Relaxed surfaces of AsP3In4 (I-42m)

Miller indices refer to the conventional cell with roughly a = 5.9 Å, c = 11.9 Å. A slab's termination, or an adsorbate's site, needn't be the most stable one. Unless it was free, the lattice is the bulk crystal's, which may come from another functional.

A (110) slab with S added as an adsorbate (As2In8P6S), relaxed in r2SCAN+rVV10 with the first 10 atoms held:
17
Lattice="7.2668 0 0 -2.4211 6.8517 0 0 0 22.7321" pbc="T T F"
P -0.937 2.975 5.545
In 4.252 3.287 6.507
As -2.127 6.683 7.797
In -0.14 2.445 7.885
P 2.337 3.463 8.025
In 2.816 5.907 8.492
P 3.633 0 10.116
In 3.653 2.556 10.072
P -1.211 3.426 10.116
In -1.191 5.982 10.16
As 2.41 3.317 12.237
P 0.025 0.115 12.307
In 2.51 6.059 12.283
In -0.231 2.739 12.397
In -0.743 5.465 13.59
S 3.683 2.274 13.883
P 3.629 0.182 14.257
